Relaxed crystal structures

TiSi2N4 (Fd-3m), relaxed in r2SCAN:
{"group": "Fd-3m", "origin": 2, "cell": {"a": 8.007}, "sites": [["Ti", "8a", 0.125, 0.125, 0.125], ["Si", "16d", 0.5, 0.5, 0.5], ["N", "32e", 0.263, 0.263, 0.263]]}

TiSi2N4 (Pnma), relaxed in r2SCAN:
{"group": "Pnma", "cell": {"a": 9.62, "b": 2.961, "c": 9.845}, "sites": [["Ti", "4c", 0.9752, 0.25, 0.1411], ["Si", "4c", 0.2765, 0.75, 0.111], ["Si", "4c", 0.1567, 0.75, 0.3621], ["N", "4c", 0.0958, 0.75, 0.0729], ["N", "4c", 0.3224, 0.75, 0.2851], ["N", "4c", 0.081, 0.25, 0.31], ["N", "4c", 0.3322, 0.25, 0.0356]]}

TiSi2N4 (P4122), relaxed in r2SCAN:
{"group": "P4_122", "cell": {"a": 5.662, "c": 7.933}, "sites": [["Si", "4a", 0, 0.245, 0], ["Ti", "4b", 0.5, 0.2469, 0], ["Si", "4c", 0.2438, 0.2438, 0.375], ["N", "8d", 0.9938, 0.2353, 0.2371], ["N", "8d", 0.5091, 0.2369, 0.2551]]}

GeSi2N4 (R-3m), relaxed in r2SCAN:
{"group": "R-3m", "cell": {"a": 2.917, "c": 29.04}, "sites": [["Ge", "3a", 0, 0, 0], ["N", "6c", 0, 0, 0.2973], ["Si", "6c", 0, 0, 0.2372], ["N", "6c", 0, 0, 0.1131]]}

GeSi2N4 (P-3m1), relaxed in r2SCAN:
{"group": "P-3m1", "cell": {"a": 2.922, "c": 9.66}, "sites": [["Ge", "1a", 0, 0, 0], ["N", "2d", "1/3", "2/3", 0.108], ["Si", "2d", "1/3", "2/3", 0.2881], ["N", "2d", "1/3", "2/3", 0.6613]]}

TiSi2N4 (C2/m), relaxed in r2SCAN:
{"group": "C2/m", "cell": {"a": 15.078, "b": 2.954, "c": 7.602, "beta": 105.29}, "sites": [["Ti", "4i", 0.2725, 0, 0.3436], ["Si", "4i", 0.9179, 0, 0.154], ["Si", "4i", 0.5964, 0, 0.1975], ["N", "4i", 0.829, 0, 0.249], ["N", "4i", 0.68, 0, 0.3963], ["N", "4i", 0.4829, 0, 0.2052], ["N", "4i", 0.118, 0, 0.0892]]}

TiSi2N4 (Pnma), relaxed in r2SCAN:
{"group": "Pnma", "cell": {"a": 7.377, "b": 2.947, "c": 14.624}, "sites": [["Ti", "4c", 0.8259, 0.25, 0.0185], ["Si", "4c", 0.5704, 0.75, 0.1698], ["Si", "4c", 0.2092, 0.25, 0.1615], ["N", "4c", 0.6946, 0.75, 0.0726], ["N", "4c", 0.0642, 0.25, 0.0713], ["N", "4c", 0.6116, 0.25, 0.2317], ["N", "4c", 0.336, 0.75, 0.1462]]}

TiSi2N4 (Pnma), relaxed in r2SCAN:
{"group": "Pnma", "cell": {"a": 7.464, "b": 2.916, "c": 14.968}, "sites": [["Ti", "4c", 0.8399, 0.25, 0.0333], ["Si", "4c", 0.5459, 0.75, 0.1663], ["Si", "4c", 0.1891, 0.25, 0.1696], ["N", "4c", 0.7178, 0.75, 0.0905], ["N", "4c", 0.0919, 0.25, 0.0647], ["N", "4c", 0.1315, 0.75, 0.2253], ["N", "4c", 0.4205, 0.25, 0.1546]]}

TiSi2N4 (P63mc), relaxed in r2SCAN:
{"group": "P6_3mc", "cell": {"a": 2.934, "c": 19.877}, "sites": [["Ti", "2b", "1/3", "2/3", 0.5], ["N", "2a", 0, 0, 0.0565], ["Si", "2a", 0, 0, 0.144], ["N", "2b", "1/3", "2/3", 0.1686], ["N", "2b", "1/3", "2/3", 0.9434], ["Si", "2b", "1/3", "2/3", 0.856], ["N", "2a", 0, 0, 0.8313]]}

TiSi2N4 (Pnma), relaxed in r2SCAN+rVV10:
{"group": "Pnma", "cell": {"a": 7.337, "b": 2.947, "c": 14.537}, "sites": [["Ti", "4c", 0.8234, 0.25, 0.0153], ["Si", "4c", 0.5685, 0.75, 0.167], ["Si", "4c", 0.205, 0.25, 0.1628], ["N", "4c", 0.6894, 0.75, 0.0683], ["N", "4c", 0.0586, 0.25, 0.0727], ["N", "4c", 0.6113, 0.25, 0.2291], ["N", "4c", 0.3319, 0.75, 0.1456]]}

TiSi2N4 (Pnma), relaxed in r2SCAN:
{"group": "Pnma", "cell": {"a": 7.74, "b": 2.936, "c": 13.403}, "sites": [["Ti", "4c", 0.0057, 0.25, 0.2215], ["Si", "4c", 0.205, 0.25, 0.5823], ["Si", "4c", 0.3183, 0.25, 0.8829], ["N", "4c", 0.0298, 0.25, 0.6631], ["N", "4c", 0.2659, 0.25, 0.3335], ["N", "4c", 0.304, 0.25, 0.0108], ["N", "4c", 0.3894, 0.25, 0.6526]]}

GeSi2N4 (Pnma), relaxed in r2SCAN:
{"group": "Pnma", "cell": {"a": 7.761, "b": 2.908, "c": 13.104}, "sites": [["Ge", "4c", 0.0081, 0.25, 0.215], ["Si", "4c", 0.1986, 0.25, 0.5861], ["Si", "4c", 0.3101, 0.25, 0.883], ["N", "4c", 0.021, 0.25, 0.6713], ["N", "4c", 0.2829, 0.25, 0.3388], ["N", "4c", 0.3181, 0.25, 0.0142], ["N", "4c", 0.3877, 0.25, 0.6503]]}

GeSi2N4 (Pnma), relaxed in r2SCAN:
{"group": "Pnma", "cell": {"a": 7.4, "b": 2.897, "c": 14.803}, "sites": [["Ge", "4c", 0.849, 0.25, 0.0422], ["Si", "4c", 0.5929, 0.75, 0.189], ["Si", "4c", 0.2441, 0.25, 0.1496], ["N", "4c", 0.7474, 0.75, 0.1028], ["N", "4c", 0.1072, 0.25, 0.0546], ["N", "4c", 0.6186, 0.25, 0.2516], ["N", "4c", 0.3724, 0.75, 0.1471]]}
